Relaxed surfaces of VTi2MoC4 (P63/mmc)

Miller indices refer to the conventional cell with roughly a = 3.0 Å, c = 20.2 Å. A slab's termination, or an adsorbate's site, needn't be the most stable one. Unless it was free, the lattice is the bulk crystal's, which may come from another functional.

A (10-10) slab (32 C, 8 Mo, 16 Ti and 8 V atoms), relaxed in r2SCAN:
64
Lattice="3.0005 0 0 0 20.0793 0 0 0 29.4248" pbc="T T F"
Mo 0 15.059 7.653
C 1.5 13.73 8.292
C 1.5 16.389 8.292
Ti 0 12.527 9.252
Ti 0 17.592 9.252
C 1.5 11.262 10.052
Mo 1.5 15.059 10.068
C 1.5 18.857 10.052
C 0 13.772 10.914
C 0 16.347 10.914
V 0 10.176 11.024
V 0 19.943 11.024
C 1.5 1.128 11.624
C 1.5 8.911 11.624
Ti 1.5 12.557 11.825
Ti 1.5 17.562 11.825
Ti 0 2.363 12.519
Ti 0 7.676 12.519
C 0 11.268 12.611
C 0 18.851 12.611
Mo 0 15.059 12.694
C 1.5 3.707 13.21
C 1.5 6.333 13.21
V 1.5 10.074 13.496
V 1.5 20.045 13.496
C 1.5 13.788 13.573
C 1.5 16.331 13.573
Mo 0 5.02 14.028
C 0 1.206 14.222
C 0 8.833 14.222
Ti 0 12.504 14.381
Ti 0 17.615 14.381
Ti 1.5 2.464 15.043
Ti 1.5 7.576 15.043
C 1.5 11.246 15.203
C 1.5 18.873 15.203
Mo 1.5 15.059 15.396
V 0 0.034 15.929
C 0 3.748 15.852
C 0 6.292 15.852
V 0 10.005 15.929
C 0 13.747 16.215
C 0 16.372 16.215
Mo 1.5 5.02 16.731
C 1.5 1.229 16.814
C 1.5 8.811 16.814
Ti 1.5 12.403 16.906
Ti 1.5 17.716 16.906
Ti 0 2.518 17.6
Ti 0 7.522 17.6
C 0 11.168 17.801
C 0 18.951 17.801
V 1.5 0.137 18.401
V 1.5 9.903 18.401
C 1.5 3.732 18.511
C 1.5 6.308 18.511
C 0 1.223 19.373
Mo 0 5.02 19.357
C 0 8.817 19.373
Ti 1.5 2.488 20.173
Ti 1.5 7.552 20.173
C 0 3.69 21.133
C 0 6.349 21.133
Mo 1.5 5.02 21.771

A (20-21) slab (64 C, 16 Mo, 32 Ti and 16 V atoms), relaxed in r2SCAN with the first 81 atoms held:
128
Lattice="3.0005 0 0 1.5002 40.2426 0 0 0 30.0423" pbc="T T F"
Ti 3 1.995 11.722
Ti 1.5 17.203 11.838
V 3 29.721 11.78
C 3 33.44 12.02
Ti 3 7.129 12.054
C 1.5 20.833 12.073
C 3 36.02 12.187
C 3 10.758 12.289
V 3 39.739 12.428
Mo 3 14.581 12.536
C 1.5 28.478 12.567
C 1.5 3.216 12.669
C 1.5 5.796 12.836
C 3 18.403 12.783
Ti 1.5 32.107 12.802
Ti 3 22.032 13.018
V 1.5 9.515 13.076
Ti 1.5 37.241 13.134
C 1.5 13.235 13.317
C 3 0.628 13.369
Ti 3 27.166 13.35
C 1.5 15.815 13.484
Mo 3 4.45 13.617
C 3 30.796 13.585
V 1.5 19.534 13.725
Mo 3 34.618 13.833
C 3 8.272 13.864
C 1.5 23.253 13.965
Ti 3 11.902 14.099
C 1.5 25.834 14.132
C 3 38.44 14.08
Ti 1.5 1.827 14.315
Ti 3 17.036 14.431
V 1.5 29.553 14.373
Ti 1.5 6.961 14.647
C 1.5 33.272 14.614
C 3 20.665 14.666
C 1.5 35.852 14.781
C 1.5 10.591 14.882
Mo 3 24.487 14.913
V 1.5 39.571 15.021
Mo 1.5 14.413 15.129
C 3 28.31 15.16
C 3 3.048 15.262
C 3 5.628 15.429
C 1.5 18.235 15.377
Ti 3 31.939 15.395
Ti 1.5 21.865 15.611
V 3 9.348 15.669
Ti 3 37.073 15.727
C 3 13.067 15.91
Ti 1.5 26.998 15.944
C 1.5 0.46 15.962
C 3 15.647 16.077
Mo 1.5 4.282 16.21
C 1.5 30.628 16.178
V 3 19.366 16.318
Mo 1.5 34.45 16.426
C 1.5 8.105 16.457
C 3 23.085 16.558
Ti 1.5 11.734 16.692
C 3 25.666 16.725
C 1.5 38.273 16.673
Ti 3 1.659 16.908
Ti 1.5 16.868 17.024
V 3 29.385 16.966
Ti 3 6.793 17.24
C 3 33.104 17.207
C 1.5 20.497 17.259
C 3 35.685 17.374
C 3 10.423 17.475
Mo 1.5 24.32 17.506
V 3 39.404 17.614
C 1.5 28.142 17.754
C 1.5 2.88 17.855
C 1.5 5.461 18.022
C 3 18.067 17.97
Ti 1.5 31.771 17.988
Ti 3 21.697 18.204
V 1.5 9.18 18.262
Ti 1.5 36.905 18.321
Mo 3 14.906 7.56
C 1.5 13.526 8.108
C 1.5 16.21 8.273
Mo 3 34.874 8.827
Ti 3 12.246 8.993
Ti 3 17.369 9.306
C 1.5 33.517 9.393
C 1.5 36.177 9.536
C 1.5 10.904 9.721
Mo 1.5 14.756 9.947
V 1.5 39.95 10.082
C 1.5 18.611 10.21
Ti 3 32.266 10.273
Ti 3 37.306 10.532
V 3 9.748 10.634
C 1.5 0.816 10.663
C 3 13.395 10.705
C 3 16.009 10.864
C 1.5 30.883 10.945
C 1.5 8.427 11.206
Mo 1.5 34.765 11.248
V 3 19.624 11.281
C 1.5 38.599 11.434
Ti 1.5 12.098 11.549
C 3 0.342 18.541
Ti 3 26.802 18.494
Mo 3 4.124 18.792
V 1.5 19.276 18.761
C 3 30.47 18.834
C 3 38.088 19.03
C 3 8.006 19.096
C 1.5 22.891 19.178
C 1.5 25.505 19.337
Ti 1.5 1.51 19.434
V 1.5 29.151 19.408
Ti 1.5 6.614 19.773
C 3 20.289 19.832
Mo 3 24.144 20.095
C 3 27.995 20.322
C 3 2.671 20.475
C 3 5.348 20.643
Ti 1.5 21.531 20.736
Ti 1.5 26.654 21.05
Mo 1.5 3.963 21.182
C 3 22.69 21.77
C 3 25.374 21.935
Mo 1.5 23.994 22.482

A (10-11) slab (32 C, 8 Mo, 16 Ti and 8 V atoms), relaxed in r2SCAN with the first 31 atoms held:
64
Lattice="3.0005 0 0 1.5002 20.2468 0 0 0 28.0145" pbc="T T F"
Ti 3 6.64 11.546
C 1.5 2.696 11.909
C 3 10.247 12.012
Ti 1.5 16.708 11.975
C 1.5 5.26 12.24
C 3 0.068 12.442
Mo 3 14.046 12.504
V 1.5 8.956 12.719
Mo 3 3.867 12.934
C 3 17.844 12.996
C 1.5 12.652 13.197
C 3 7.665 13.425
Ti 1.5 1.204 13.462
C 1.5 15.217 13.529
Ti 3 11.272 13.892
V 1.5 18.913 14.007
Ti 1.5 6.307 14.123
C 3 2.362 14.486
C 1.5 9.914 14.589
Ti 3 16.374 14.552
C 3 4.927 14.817
C 3 19.981 15.019
Mo 1.5 13.712 15.081
V 3 8.623 15.296
Mo 1.5 3.533 15.511
C 1.5 17.511 15.573
C 3 12.319 15.774
Ti 3 0.871 16.039
C 1.5 7.332 16.002
C 3 14.883 16.106
Ti 1.5 10.939 16.469
Mo 3 14.603 7.523
C 1.5 13.213 8.001
C 1.5 15.87 8.304
Ti 3 11.9 8.818
V 1.5 19.628 9.152
Ti 3 16.942 9.371
C 1.5 10.53 9.462
C 1.5 0.424 9.819
Mo 1.5 14.348 9.918
V 3 9.336 10.301
C 1.5 18.172 10.377
C 3 12.958 10.601
C 1.5 7.984 10.786
C 3 15.549 10.901
Ti 3 1.534 10.995
Ti 1.5 11.633 11.363
V 3 19.225 11.493
Ti 3 5.953 16.654
V 3 18.512 16.775
C 1.5 2.039 17.088
Ti 1.5 16.087 17.072
C 3 9.591 17.227
C 1.5 4.622 17.41
V 1.5 8.241 17.715
C 1.5 19.704 17.66
C 3 17.138 17.976
Mo 3 3.23 18.087
Ti 1.5 0.591 18.592
C 3 7.043 18.553
Ti 1.5 5.669 19.197
C 3 1.692 19.686
C 3 4.351 20.004
Mo 1.5 2.945 20.463

A (10-12) slab (40 C, 10 Mo, 20 Ti and 10 V atoms), relaxed in r2SCAN:
80
Lattice="3.0005 0 0 0 20.741 0 0 0 28.9551" pbc="T T F"
Mo 0 14.002 7.534
C 1.5 12.566 7.848
C 1.5 20.208 8.315
Ti 0 11.176 8.506
C 1.5 15.149 8.468
C 1.5 9.748 8.986
Ti 0 0.563 9.236
V 1.5 18.949 9.6
V 0 8.468 9.671
Ti 0 16.104 9.658
Mo 1.5 13.459 9.885
C 1.5 7.093 9.981
C 1.5 1.705 10.289
C 0 11.998 10.403
Ti 0 5.67 10.559
C 0 19.747 10.621
C 1.5 17.178 10.76
C 1.5 4.21 10.907
Ti 1.5 10.597 11.01
C 0 14.535 11.005
Mo 0 2.735 11.407
C 0 9.141 11.47
Ti 1.5 0.044 11.796
V 0 18.119 11.943
V 1.5 7.756 12.061
Ti 1.5 15.572 12.199
Mo 0 12.847 12.414
C 0 6.393 12.487
C 0 1.016 12.865
Ti 1.5 4.968 13.002
C 1.5 11.384 12.961
C 1.5 19.066 13.099
C 0 16.548 13.337
C 0 3.516 13.471
Ti 0 9.911 13.485
C 1.5 13.876 13.561
Mo 1.5 2.045 13.988
C 1.5 8.498 13.968
Ti 0 20.05 14.251
V 0 7.115 14.478
V 1.5 17.485 14.478
Ti 0 14.921 14.704
C 1.5 5.732 14.987
Mo 1.5 12.185 14.967
C 1.5 0.354 15.394
Ti 0 4.319 15.47
C 0 10.714 15.484
C 0 18.423 15.618
C 1.5 15.905 15.856
C 1.5 2.846 15.994
Ti 1.5 9.262 15.953
C 0 13.214 16.09
Mo 0 1.383 16.541
C 0 7.837 16.468
Ti 1.5 19.399 16.756
V 1.5 6.474 16.894
V 0 16.852 17.012
Ti 1.5 14.186 17.159
C 0 5.089 17.485
Mo 0 11.495 17.548
Ti 1.5 3.633 17.945
C 0 20.436 17.95
C 1.5 10.02 18.048
C 1.5 17.793 18.195
C 0 15.224 18.334
Ti 0 8.56 18.396
C 0 2.232 18.552
C 1.5 12.525 18.666
C 1.5 7.137 18.974
Mo 1.5 0.771 19.07
V 0 5.762 19.284
Ti 0 18.867 19.297
V 1.5 16.022 19.355
Ti 0 13.667 19.719
C 1.5 4.482 19.969
Ti 0 3.055 20.449
C 1.5 19.822 20.487
C 1.5 14.763 20.64
C 1.5 1.664 21.107
Mo 0 0.228 21.421
